Relaxed structures from a DFT study of interstitial H near the interface of amorphous ZrO2 on amorphous SiO2

They can include metastable forms and reference structures, such as a clean host or a free molecule. Learned potentials proposed many of the starting structures, and made any amorphous part.

A periodic cell (HO150Si35Zr40, charge -1), relaxed in r2SCAN:
226
Lattice="11 0 0 0 11 0 0 0 24.5741" pbc="T T T"
O 7.053 3.671 0.096
Zr 8.037 7.348 0.121
Si 8.017 2.356 0.186
Zr 3.297 10.782 0.196
O 1.225 3.284 0.546
O 0.775 8.729 0.537
O 7.05 1.243 0.928
Zr 4.325 7.599 0.871
O 9.325 2.786 1.081
Zr 10.611 4.637 1.169
O 6.243 7.996 1.219
O 1.622 0.302 1.26
O 9.039 8.723 1.402
Zr 10.801 10.394 1.351
O 8.717 5.864 1.52
Zr 7.261 10.083 1.484
O 3.984 0.889 1.863
O 3.379 9.255 1.911
O 9.025 0.135 2.046
Zr 2.245 2.141 2.088
O 0.642 5.907 2.304
O 4.172 3.372 2.515
O 3.457 6.694 2.478
Zr 5.674 1.958 2.719
O 0.199 1.496 2.959
O 7.391 3.028 3
O 0.211 9.155 3.01
O 5.836 10.79 2.951
Zr 9.262 1.908 3.153
O 9.823 4.146 3.249
Zr 7.88 5.01 3.226
Zr 1.675 7.679 3.236
O 7.517 9.097 3.315
O 1.6 3.541 3.441
Zr 9.343 8.28 3.426
Zr 3.732 10.46 3.524
Zr 3.962 5.063 3.708
O 5.953 5.486 3.689
O 2.574 1.037 3.957
O 8.179 0.604 4.413
Zr 0.373 5.036 4.384
O 8.357 6.651 4.389
O 10.933 7.145 4.464
O 2.744 8.783 4.539
O 2.202 6.01 4.636
O 5.373 1.706 4.66
Zr 6.706 10.083 4.9
Zr 1.141 2.01 5.045
O 10 2.35 5.238
O 9.233 9.109 5.344
O 4.704 10.187 5.264
O 3.861 3.864 5.375
O 7.63 4.405 5.519
O 6.168 8.154 5.535
O 0.292 0.164 5.68
O 4.473 6.278 5.662
Zr 6.533 6.186 5.804
O 1.255 3.9 5.881
Zr 9.214 0.362 6.14
O 10.176 5.332 6.104
Zr 4.146 8.38 6.229
Zr 9.828 7.342 6.303
Zr 4.466 2.175 6.404
O 2.418 1.615 6.692
Zr 9.075 3.64 6.673
Zr 2.769 5.162 6.673
O 7.305 10.652 6.769
O 8.06 6.791 7.158
O 0.493 8.063 7.2
Zr 0.899 10.113 7.239
O 8.402 1.835 7.256
O 2.831 9.709 7.412
O 4.89 0.549 7.636
O 3.182 7.019 7.57
O 5.935 2.876 7.659
O 9.866 10.33 7.826
O 3.437 3.674 8.011
O 5.111 8.749 7.998
O 0.029 3.03 8.127
O 1.263 5.495 8.115
O 5.848 5.758 8.162
Zr 6.78 0.977 8.34
Zr 1.847 2.248 8.632
O 8.806 4.235 8.612
O 0.992 0.408 8.78
Zr 1.664 7.399 8.906
Zr 7.811 6.06 9.084
Zr 4.008 10.352 9.087
O 9.826 6.514 9.349
Zr 5.123 3.987 9.351
Zr 10.842 4.623 9.371
Zr 4.901 7.361 9.439
O 3.387 1.319 9.645
O 0.428 8.924 9.729
O 6.063 10.466 9.746
O 8.458 1.115 9.756
O 3.176 8.496 9.762
Zr 10.137 10.774 9.829
O 6.945 7.629 9.92
O 3.781 5.775 10.035
O 6.01 2.217 10.143
O 6.872 4.652 10.322
O 1.407 3.521 10.423
O 1.074 6.239 10.615
Zr 7.989 2.917 10.706
O 9.063 9.272 10.788
O 9.855 3.733 11.041
Zr 10.426 7.663 11.058
O 10.917 0.924 11.194
O 4.026 3.643 11.161
Zr 7.045 9.384 11.172
O 5.098 8.309 11.411
O 3.829 10.559 11.41
Zr 4.166 1.658 11.585
Zr 2.604 5.057 11.611
O 8.956 6.634 12.039
Zr 0.251 2.611 12.092
Si 4.166 9.278 12.346
O 7.443 10.932 12.308
O 2.388 1.944 12.587
O 7.924 2.455 12.599
O 0.42 7.823 12.725
O 5.494 1.585 13.013
O 7.284 8.232 13.135
Si 7.057 1.21 13.209
O 1.006 4.348 13.169
O 3.453 5.901 13.189
O 2.995 8.63 13.231
Si 8.412 7.079 13.475
O 5.277 9.779 13.461
O 0.299 1.841 13.946
Si 1.831 1.35 14.043
O 1.973 10.776 13.971
O 7.721 5.9 14.323
Si 0.111 7.613 14.291
Si 6.162 8.704 14.284
O 9.501 7.822 14.423
O 9.653 4.199 14.501
Si 4.32 6.092 14.54
O 5.347 7.352 14.498
Si 0.253 4.589 14.629
Si 2.378 9.353 14.592
O 5.116 4.693 14.739
O 7.409 0.937 14.754
O 0.45 6.16 14.871
O 1.024 8.64 15.102
O 2.731 1.946 15.208
Si 8.405 4.833 15.341
O 7.032 9.389 15.444
O 3.497 9.369 15.744
O 7.247 3.849 15.911
O 3.535 6.349 15.949
O 0.734 3.889 15.996
Si 7.509 10.882 15.963
Si 5.626 3.965 16.101
O 4.957 2.531 16.312
O 9.028 10.949 16.537
O 9.051 5.605 16.604
Si 3.473 1.991 16.651
H 1.731 10.544 16.704
O 0.197 1.485 17.009
O 6.492 0.256 17.141
Si 3.046 10.045 17.245
Si 0.889 2.945 17.299
O 3.628 0.619 17.413
O 5.081 4.804 17.387
Si 4.342 6.26 17.371
O 5.625 7.235 17.49
O 2.484 2.912 17.569
Si 9.927 0.699 17.658
O 4.513 9.559 18.027
Si 9.012 5.802 18.199
O 2.201 9.042 18.305
Si 5.856 10.344 18.319
O 9.078 1.847 18.46
O 3.346 6.596 18.587
O 0.148 3.469 18.658
O 10.397 6.47 18.675
O 7.881 6.787 18.688
O 6.941 9.163 18.664
Si 6.533 7.612 18.771
O 10.352 10.631 18.797
O 8.717 4.392 18.927
Si 9.665 3.139 19.25
Si 2.668 7.902 19.316
O 5.858 0.265 19.652
Si 10.799 7.162 20.073
O 1.374 7.346 20.076
O 5.885 7.214 20.213
Si 9.871 10.174 20.27
O 10.034 8.571 20.363
O 3.623 8.437 20.543
O 8.35 10.63 20.591
Si 6.954 0.421 20.804
O 9.637 2.901 20.869
O 7.205 2 20.983
O 10.441 6.137 21.297
Si 4.741 7.558 21.299
O 10.808 10.924 21.374
Si 8.318 2.809 21.813
O 4.007 6.222 21.861
O 7.726 4.266 22.186
O 6.271 10.893 22.176
O 5.438 8.398 22.533
Si 0.366 0.344 22.816
O 0.949 1.876 22.796
Si 10.636 6.58 22.839
O 1.012 7.491 22.827
O 2.556 4.114 22.934
O 5.158 4.162 22.948
Si 3.853 5.125 23.05
O 1.658 10.285 23.121
O 8.539 2.037 23.243
Si 6.129 9.698 23.215
O 9.402 7.482 23.307
Si 6.658 4.579 23.369
Si 1.955 2.804 23.686
Si 1.559 8.691 23.723
O 6.762 6.112 23.785
O 10.723 5.354 23.91
O 3.155 8.649 24.031
O 7.515 9.36 23.99
O 10.396 0.059 24.052
O 3.106 1.798 24.241
O 3.857 5.929 24.45
O 5.261 10.229 24.508

A periodic cell (HO150Si35Zr40, charge -1), relaxed in r2SCAN:
226
Lattice="11 0 0 0 11 0 0 0 24.5741" pbc="T T T"
Zr 8.017 7.4 0.097
Si 7.982 2.425 0.248
O 6.996 3.731 0.179
Zr 3.256 10.787 0.237
O 0.759 8.695 0.448
O 1.184 3.304 0.552
Zr 4.319 7.604 0.907
O 7.03 1.285 0.969
O 9.302 2.854 1.123
Zr 10.606 4.698 1.153
O 6.225 8.071 1.25
Zr 10.756 10.33 1.202
O 1.539 0.315 1.263
O 9.023 8.75 1.376
O 8.71 5.891 1.476
Zr 7.249 10.121 1.491
O 3.95 0.881 1.889
O 3.329 9.26 1.93
O 9.069 0.179 1.996
Zr 2.232 2.17 2.094
O 0.631 5.958 2.306
O 4.191 3.366 2.503
O 3.458 6.715 2.52
Zr 5.674 1.97 2.743
O 0.205 9.155 2.941
O 0.247 1.665 3.027
O 7.397 3.03 3.034
O 5.821 10.799 2.955
Zr 9.285 1.938 3.155
Zr 7.862 5.025 3.183
O 9.824 4.197 3.257
Zr 1.681 7.714 3.251
O 7.547 9.152 3.312
O 1.725 3.656 3.44
Zr 9.355 8.302 3.424
Zr 3.71 10.48 3.55
Zr 3.905 5.033 3.711
O 5.929 5.467 3.672
O 2.578 1.069 3.979
O 8.335 6.663 4.345
O 8.202 0.612 4.402
Zr 0.374 5.078 4.383
O 10.929 7.182 4.481
O 2.709 8.827 4.572
O 5.385 1.702 4.689
O 2.196 6.05 4.672
Zr 6.701 10.108 4.899
Zr 1.142 2.049 5.057
O 9.994 2.37 5.254
O 9.244 9.115 5.344
O 4.698 10.197 5.274
O 3.868 3.871 5.403
O 7.614 4.417 5.511
O 6.167 8.174 5.505
O 0.295 0.193 5.671
O 4.474 6.291 5.673
Zr 6.528 6.201 5.753
O 1.246 3.926 5.884
Zr 9.219 0.381 6.141
O 10.167 5.355 6.1
Zr 4.149 8.384 6.238
Zr 9.827 7.362 6.321
Zr 4.464 2.174 6.428
O 2.417 1.614 6.714
Zr 9.057 3.658 6.652
Zr 2.77 5.17 6.696
O 7.313 10.658 6.766
O 8.044 6.787 7.144
O 0.494 8.085 7.22
Zr 0.92 10.135 7.217
O 8.397 1.846 7.258
O 2.843 9.707 7.425
O 4.896 0.539 7.645
O 3.185 7.019 7.593
O 5.932 2.864 7.695
O 9.885 10.335 7.821
O 3.43 3.668 8.034
O 5.12 8.729 7.995
O 0.053 3.021 8.141
O 1.255 5.508 8.124
O 5.829 5.734 8.193
Zr 6.79 0.965 8.347
O 8.822 4.233 8.595
Zr 1.856 2.233 8.664
O 1.008 0.384 8.794
Zr 1.657 7.408 8.924
Zr 7.803 6.029 9.067
Zr 4.024 10.344 9.098
Zr 5.12 3.975 9.378
Zr 10.841 4.615 9.372
O 9.816 6.508 9.354
Zr 4.893 7.338 9.437
O 3.401 1.3 9.67
O 6.081 10.427 9.732
O 8.454 1.091 9.759
O 3.181 8.496 9.775
O 0.426 8.911 9.775
Zr 10.153 10.742 9.831
O 6.935 7.588 9.922
O 3.777 5.758 10.057
O 6.001 2.188 10.184
O 6.889 4.614 10.324
O 1.404 3.518 10.442
O 1.071 6.232 10.631
Zr 7.992 2.875 10.733
O 9.065 9.243 10.795
O 9.845 3.724 11.043
Zr 10.416 7.629 11.084
O 10.891 0.924 11.193
O 4.028 3.63 11.197
Zr 7.05 9.331 11.158
O 5.101 8.275 11.432
O 3.888 10.55 11.44
Zr 4.212 1.646 11.605
Zr 2.599 5.042 11.633
Zr 0.239 2.607 12.099
O 8.957 6.58 12.057
O 7.385 10.875 12.296
Si 4.188 9.257 12.364
O 2.375 1.875 12.536
O 7.94 2.384 12.617
O 0.393 7.794 12.764
O 5.507 1.554 13.075
Si 7.07 1.144 13.24
O 1.043 4.316 13.202
O 3.48 5.889 13.199
O 7.271 8.149 13.15
O 2.944 8.656 13.195
Si 8.401 6.993 13.498
O 5.254 9.695 13.54
Si 1.854 1.401 14.036
O 0.311 1.838 13.951
O 2.02 10.83 14.165
O 7.721 5.802 14.341
Si 0.085 7.565 14.329
Si 6.179 8.621 14.321
O 9.677 4.14 14.457
O 9.475 7.74 14.461
Si 4.321 6.01 14.57
O 5.361 7.268 14.587
Si 2.337 9.323 14.562
O 7.479 0.799 14.747
Si 0.27 4.537 14.669
O 5.05 4.572 14.783
O 0.464 6.119 14.9
O 2.792 2.156 15.087
O 0.999 8.629 15.114
Si 8.419 4.71 15.337
O 7.045 9.299 15.485
O 3.445 9.288 15.735
O 7.22 3.764 15.903
Si 7.814 10.723 15.908
O 3.486 6.273 15.953
O 0.712 3.848 16.053
Si 5.613 3.871 16.143
O 9.353 10.615 16.318
O 4.957 2.419 16.452
Si 3.398 1.992 16.58
O 9.113 5.426 16.603
H 9.087 1.848 16.695
O 3.112 0.498 17.085
O 0.39 1.416 17.185
Si 3.434 9.938 17.219
O 7.035 0.196 17.254
Si 0.919 2.93 17.387
O 5.108 4.804 17.392
Si 4.229 6.179 17.402
Si 9.846 0.822 17.511
O 2.546 2.941 17.572
O 5.321 7.345 17.678
O 4.866 9.888 17.876
Si 8.954 5.697 18.182
O 2.46 9.054 18.153
O 7.608 6.494 18.438
Si 6.279 10.374 18.391
O 3.124 6.44 18.558
O 10.176 10.529 18.625
O 0.253 3.546 18.745
O 10.194 6.603 18.663
Si 6.457 7.495 18.826
O 7.03 9.005 18.834
O 9.354 1.721 18.931
O 8.803 4.333 19.01
Si 2.633 7.854 19.228
Si 9.819 3.146 19.436
O 6.08 0.332 19.662
O 1.24 7.581 19.922
Si 10.678 7.277 20.039
Si 9.879 10.264 20.168
O 5.911 7.075 20.304
O 3.662 8.359 20.396
O 9.93 8.65 20.422
O 8.427 10.713 20.756
Si 7.075 0.555 20.9
O 7.299 2.139 21.048
O 9.76 3.122 21.088
O 10.448 6.194 21.246
O 10.953 10.975 21.209
Si 4.734 7.552 21.303
Si 8.386 2.952 21.915
O 3.945 6.287 21.942
O 6.279 0.035 22.22
O 7.741 4.386 22.312
O 5.406 8.522 22.445
Si 0.412 0.336 22.7
O 1.033 7.505 22.745
O 0.986 1.87 22.782
Si 10.649 6.597 22.798
O 2.54 4.125 22.955
O 5.138 4.207 22.967
Si 3.818 5.148 23.1
O 1.705 10.283 23.075
Si 6.102 9.787 23.195
O 8.53 2.124 23.324
O 9.396 7.462 23.3
Si 6.614 4.645 23.447
Si 1.935 2.815 23.706
Si 1.589 8.684 23.66
O 10.4 0.005 23.9
O 10.765 5.381 23.879
O 6.644 6.185 23.866
O 3.168 8.636 24.041
O 7.475 9.398 23.978
O 3.077 1.83 24.318
O 3.811 5.92 24.516
O 5.223 10.287 24.491

A periodic cell (HO150Si35Zr40, charge +1), relaxed in r2SCAN:
226
Lattice="11 0 0 0 11 0 0 0 24.5741" pbc="T T T"
O 7.04 3.691 0.123
Zr 8.051 7.357 0.117
Si 8.004 2.372 0.224
Zr 3.287 10.77 0.234
O 0.767 8.689 0.508
O 1.234 3.282 0.558
O 7.038 1.247 0.946
Zr 4.335 7.586 0.899
O 9.324 2.794 1.102
Zr 10.626 4.646 1.167
O 6.253 8.009 1.244
O 1.585 0.295 1.275
Zr 10.785 10.343 1.309
O 9.035 8.716 1.41
O 8.729 5.83 1.465
Zr 7.253 10.078 1.495
O 3.961 0.87 1.895
O 3.357 9.24 1.932
O 9.041 0.135 2.033
Zr 2.23 2.136 2.115
O 0.627 5.924 2.323
O 4.174 3.351 2.509
O 3.447 6.677 2.485
Zr 5.671 1.948 2.728
O 0.219 1.541 3.023
O 7.393 3.011 3.01
O 0.216 9.142 2.999
O 5.825 10.778 2.956
Zr 9.271 1.903 3.159
Zr 7.877 4.998 3.169
Zr 1.682 7.678 3.247
O 9.82 4.15 3.256
O 7.533 9.12 3.332
O 1.639 3.579 3.449
Zr 9.348 8.289 3.453
Zr 3.715 10.456 3.549
Zr 3.935 5.031 3.692
O 5.942 5.457 3.671
O 2.581 1.047 4.005
O 8.336 6.639 4.329
O 8.191 0.596 4.425
Zr 0.363 5.037 4.392
O 10.93 7.152 4.502
O 2.191 6.014 4.649
O 2.755 8.771 4.56
O 5.384 1.69 4.676
Zr 6.695 10.098 4.9
Zr 1.136 2.012 5.079
O 9.99 2.352 5.26
O 4.691 10.201 5.289
O 3.86 3.859 5.38
O 9.242 9.103 5.382
O 7.62 4.398 5.52
O 6.154 8.168 5.524
O 4.462 6.291 5.64
Zr 6.527 6.188 5.728
O 0.29 0.169 5.759
O 1.255 3.903 5.891
O 10.164 5.328 6.126
Zr 9.216 0.351 6.155
Zr 4.149 8.384 6.226
Zr 9.867 7.351 6.331
Zr 4.436 2.156 6.393
Zr 9.061 3.634 6.648
Zr 2.774 5.185 6.652
O 2.396 1.593 6.75
O 7.319 10.619 6.781
O 8.053 6.783 7.109
O 8.364 1.839 7.236
O 0.486 8.154 7.234
Zr 0.883 10.203 7.378
O 2.8 9.691 7.493
O 4.899 0.522 7.625
O 3.238 7.022 7.606
O 5.906 2.858 7.655
O 9.864 10.448 7.942
O 3.424 3.704 8
O 5.123 8.77 8.013
O 0.031 3.048 8.124
O 1.235 5.588 8.058
O 5.831 5.759 8.136
Zr 6.78 0.945 8.3
Zr 1.863 2.302 8.701
O 8.76 4.173 8.668
Zr 1.691 7.463 8.888
O 0.993 0.471 8.989
Zr 7.805 6.072 9.011
Zr 4.023 10.351 9.091
Zr 5.103 3.993 9.296
Zr 10.895 4.658 9.332
O 9.809 6.536 9.307
Zr 4.905 7.351 9.41
O 3.467 1.342 9.643
O 8.485 1.177 9.729
O 3.214 8.495 9.814
O 0.46 8.981 9.752
O 6.104 10.476 9.759
O 6.969 7.631 9.884
Zr 10.159 10.893 9.941
O 3.773 5.763 10.027
O 6.07 2.247 10.131
O 1.48 3.654 10.27
O 6.831 4.71 10.303
Zr 7.993 3.026 10.479
O 1.075 6.289 10.6
O 9.093 9.301 10.773
Zr 10.43 7.681 11.009
O 4.067 3.627 11.13
O 9.822 3.872 11.058
Zr 7.07 9.345 11.122
O 5.148 8.283 11.419
O 3.892 10.56 11.425
O 10.7 1.127 11.463
Zr 2.594 4.99 11.502
Zr 4.263 1.664 11.557
O 9.008 6.623 12.068
Si 4.199 9.254 12.321
O 7.501 10.873 12.301
O 2.496 1.88 12.549
O 8.229 2.371 12.533
Zr 10.361 2.67 12.55
O 0.378 7.918 12.715
O 5.685 1.687 12.962
Si 7.2 1.193 13.141
O 3.401 5.796 13.185
O 7.277 8.162 13.153
O 2.992 8.595 13.178
O 0.828 4.063 13.257
Si 8.43 7.039 13.49
O 5.252 9.725 13.513
Si 2.02 1.37 13.973
O 0.36 1.543 14.2
O 2.248 10.816 14.166
O 7.785 5.81 14.332
Si 0.082 7.637 14.26
Si 6.157 8.63 14.284
O 9.638 3.994 14.524
Si 4.285 5.996 14.514
O 5.338 7.267 14.529
O 9.481 7.81 14.472
Si 2.419 9.276 14.544
O 7.586 0.923 14.696
Si 0.235 4.565 14.691
O 5.063 4.583 14.775
O 0.414 6.142 14.776
H 0.105 1.412 15.14
O 2.749 2.218 15.117
O 1.024 8.661 15.076
Si 8.379 4.713 15.36
O 7.029 9.379 15.433
O 3.47 9.2 15.77
O 7.194 3.773 15.945
O 3.453 6.265 15.902
Si 7.648 10.839 15.887
O 0.695 3.922 16.09
Si 5.569 3.893 16.154
O 4.912 2.439 16.484
O 9.18 10.889 16.46
Si 3.367 1.974 16.59
O 9.157 5.391 16.595
O 3.046 0.459 17.011
O 0.198 1.479 16.967
O 6.766 0.293 17.152
Si 3.363 9.899 17.228
Si 0.873 2.952 17.369
O 5.059 4.83 17.39
Si 4.191 6.215 17.355
O 2.465 2.852 17.62
O 5.294 7.381 17.586
Si 9.943 0.659 17.674
O 4.734 9.874 18.002
Si 8.919 5.718 18.162
O 2.344 9.058 18.152
O 7.595 6.563 18.311
Si 6.174 10.409 18.358
O 9.097 1.813 18.456
O 3.091 6.476 18.512
O 0.135 3.427 18.722
O 10.178 6.553 18.698
Si 6.437 7.557 18.726
O 7.036 9.067 18.66
O 10.374 10.599 18.808
O 8.69 4.349 18.98
Si 2.59 7.861 19.233
Si 9.643 3.101 19.304
O 6.035 0.323 19.654
O 1.207 7.57 19.94
Si 10.663 7.219 20.083
O 5.918 7.167 20.212
Si 9.89 10.203 20.318
O 3.633 8.354 20.384
O 9.869 8.594 20.419
O 8.418 10.764 20.654
Si 7.014 0.518 20.902
O 9.646 2.87 20.911
O 7.19 2.103 21.052
O 10.459 6.147 21.286
Si 4.734 7.542 21.263
O 10.919 10.905 21.349
Si 8.341 2.862 21.885
O 3.983 6.237 21.857
O 6.282 10.944 22.212
O 7.803 4.334 22.258
O 5.402 8.467 22.437
Si 0.416 0.336 22.819
O 0.977 1.872 22.804
Si 10.673 6.575 22.841
O 1.041 7.501 22.774
O 2.586 4.102 22.943
O 5.193 4.189 22.91
Si 3.871 5.125 23.053
O 1.702 10.278 23.139
Si 6.114 9.71 23.211
O 8.539 2.049 23.285
O 9.429 7.46 23.312
Si 6.67 4.616 23.398
Si 1.977 2.8 23.707
Si 1.586 8.671 23.716
O 6.728 6.155 23.801
O 10.789 5.347 23.898
O 10.4 0.026 24.008
O 3.173 8.621 24.048
O 7.499 9.345 23.971
O 3.114 1.785 24.271
O 3.883 5.923 24.453
O 5.251 10.218 24.509

A periodic cell (HO150Si35Zr40, charge +1), relaxed in r2SCAN:
226
Lattice="11 0 0 0 11 0 0 0 24.5741" pbc="T T T"
O 7.041 3.698 0.117
Zr 8.034 7.377 0.072
Si 8 2.375 0.203
Zr 3.264 10.76 0.241
O 0.747 8.669 0.447
O 1.188 3.271 0.554
O 7.037 1.25 0.928
Zr 4.317 7.575 0.908
O 9.322 2.801 1.073
Zr 10.608 4.674 1.139
O 6.233 8.034 1.208
Zr 10.761 10.305 1.237
O 1.54 0.289 1.257
O 8.715 5.848 1.425
O 9.02 8.719 1.374
Zr 7.253 10.097 1.48
O 3.946 0.861 1.883
O 3.345 9.242 1.924
O 9.061 0.148 2.004
Zr 2.224 2.142 2.103
O 0.621 5.932 2.304
O 4.174 3.341 2.49
O 3.442 6.696 2.516
Zr 5.669 1.949 2.724
O 5.824 10.791 2.943
O 0.24 1.627 3.026
O 7.394 3.008 2.987
O 0.203 9.132 2.954
Zr 9.281 1.921 3.14
Zr 7.853 4.999 3.127
O 9.813 4.172 3.224
Zr 1.675 7.684 3.263
O 7.536 9.137 3.307
O 1.707 3.627 3.446
Zr 9.343 8.288 3.432
Zr 3.707 10.461 3.549
O 5.918 5.448 3.631
Zr 3.894 5.008 3.689
O 2.575 1.051 3.982
O 8.309 6.637 4.297
O 8.205 0.606 4.4
Zr 0.354 5.05 4.381
O 10.911 7.156 4.489
O 2.72 8.804 4.57
O 5.391 1.704 4.676
O 2.18 6.028 4.666
Zr 6.701 10.113 4.89
Zr 1.136 2.04 5.055
O 9.984 2.381 5.251
O 4.697 10.201 5.273
O 3.867 3.873 5.398
O 9.232 9.09 5.355
O 7.59 4.394 5.483
O 6.17 8.184 5.507
O 0.286 0.192 5.68
Zr 6.529 6.203 5.676
O 4.478 6.294 5.655
O 1.243 3.915 5.89
Zr 9.214 0.387 6.142
O 10.153 5.335 6.102
Zr 4.157 8.386 6.233
Zr 9.829 7.348 6.335
Zr 4.47 2.179 6.41
Zr 9.02 3.664 6.642
O 2.422 1.617 6.712
Zr 2.767 5.178 6.676
O 7.307 10.666 6.766
O 8.024 6.747 7.118
O 0.495 8.084 7.221
Zr 0.91 10.135 7.227
O 8.402 1.845 7.271
O 2.835 9.71 7.421
O 4.89 0.55 7.643
O 3.196 7.022 7.592
O 5.933 2.873 7.697
O 9.879 10.347 7.83
O 3.428 3.685 8.033
O 5.115 8.753 8.008
O 1.254 5.512 8.119
O 0.046 3.02 8.168
O 5.798 5.748 8.24
Zr 6.785 0.97 8.334
Zr 1.857 2.253 8.636
O 8.804 4.227 8.617
O 1.016 0.394 8.806
Zr 1.668 7.41 8.914
Zr 7.782 6.035 9.052
Zr 3.997 10.361 9.081
O 9.804 6.528 9.317
Zr 5.109 3.994 9.367
Zr 10.838 4.629 9.366
Zr 4.891 7.364 9.442
O 3.395 1.325 9.669
O 6.07 10.459 9.746
O 8.44 1.092 9.775
O 3.175 8.519 9.782
O 0.42 8.923 9.762
Zr 10.161 10.768 9.828
O 6.94 7.614 9.93
O 3.739 5.801 10.071
O 5.988 2.207 10.2
O 6.879 4.63 10.332
O 1.396 3.538 10.469
O 1.048 6.24 10.619
Zr 7.992 2.907 10.695
O 9.066 9.279 10.803
Zr 10.396 7.641 11.032
O 9.845 3.741 11.06
Zr 7.051 9.368 11.12
O 10.875 0.933 11.235
O 4.016 3.665 11.198
O 5.102 8.322 11.447
O 3.873 10.59 11.454
Zr 4.198 1.681 11.575
Zr 2.602 5.081 11.621
O 8.934 6.581 12.017
Zr 0.231 2.627 12.09
Si 4.163 9.29 12.361
O 7.365 10.836 12.42
O 2.36 1.922 12.555
O 7.932 2.388 12.595
O 0.376 7.773 12.728
O 5.468 1.579 13.089
O 7.224 8.137 13.124
Si 7.024 1.19 13.209
O 1.02 4.32 13.24
O 3.496 5.92 13.218
O 2.891 8.682 13.156
Si 8.368 6.994 13.444
O 5.189 9.704 13.599
Si 1.857 1.44 14.041
O 0.285 1.798 14.002
O 2.05 10.876 14.203
O 7.708 5.797 14.303
Si 0.037 7.586 14.278
Si 6.168 8.635 14.291
O 9.426 7.772 14.415
O 9.666 4.119 14.522
Si 2.283 9.338 14.519
Si 4.323 6.037 14.591
Si 0.252 4.582 14.672
O 5.383 7.295 14.683
O 7.424 0.966 14.797
O 5.067 4.605 14.819
O 0.414 6.165 14.912
O 2.771 2.205 15.119
O 0.892 8.715 15.053
Si 8.401 4.756 15.336
H 9.993 0.507 15.4
O 7.135 9.383 15.394
O 3.354 9.228 15.713
Si 7.724 10.82 15.844
O 7.232 3.806 15.971
O 3.459 6.276 15.966
O 9.462 0.141 16.146
O 0.724 3.921 16.076
Si 5.613 3.912 16.18
O 4.981 2.436 16.477
Si 3.42 2.004 16.584
O 9.105 5.516 16.575
O 3.115 0.507 17.082
O 0.396 1.489 17.114
Si 3.527 9.956 17.133
O 7.429 0.03 17.398
Si 0.973 3.026 17.382
O 5.077 4.832 17.429
Si 4.155 6.183 17.433
O 5.099 10.021 17.405
O 2.572 2.949 17.605
Si 10.075 0.778 17.693
O 5.207 7.376 17.782
Si 8.93 5.801 18.142
O 2.69 9.134 18.225
O 9.192 1.918 18.41
O 7.581 6.593 18.368
Si 6.31 10.343 18.365
O 3.014 6.438 18.563
O 10.191 6.66 18.644
O 0.225 3.516 18.741
O 10.243 10.55 18.7
Si 6.371 7.447 18.907
O 8.765 4.431 18.973
O 6.868 8.982 19.007
Si 9.724 3.199 19.299
Si 2.661 7.885 19.258
O 5.973 0.364 19.548
O 1.195 7.785 19.863
Si 10.684 7.3 20.038
Si 9.828 10.226 20.27
O 5.898 6.924 20.362
O 3.701 8.298 20.439
O 9.819 8.627 20.414
O 8.367 10.823 20.573
Si 6.94 0.539 20.834
O 9.624 2.895 20.891
O 7.14 2.115 21.023
O 10.511 6.187 21.21
O 10.887 10.949 21.258
Si 4.731 7.455 21.365
Si 8.306 2.865 21.852
O 3.889 6.221 21.962
O 6.218 10.896 22.112
O 7.762 4.334 22.234
O 5.415 8.415 22.492
O 1.043 7.501 22.721
Si 0.396 0.317 22.754
O 0.952 1.854 22.78
Si 10.675 6.574 22.788
O 5.164 4.171 22.936
O 2.548 4.077 22.965
Si 3.831 5.083 23.125
O 1.686 10.262 23.073
Si 6.096 9.718 23.191
O 8.508 2.05 23.251
O 9.409 7.437 23.254
Si 6.647 4.613 23.394
Si 1.929 2.776 23.712
Si 1.585 8.665 23.668
O 10.79 5.35 23.849
O 6.701 6.153 23.792
O 7.492 9.382 23.944
O 10.372 10.982 23.927
O 3.164 8.61 24.039
O 3.073 1.779 24.287
O 3.86 5.865 24.534
O 5.231 10.267 24.465
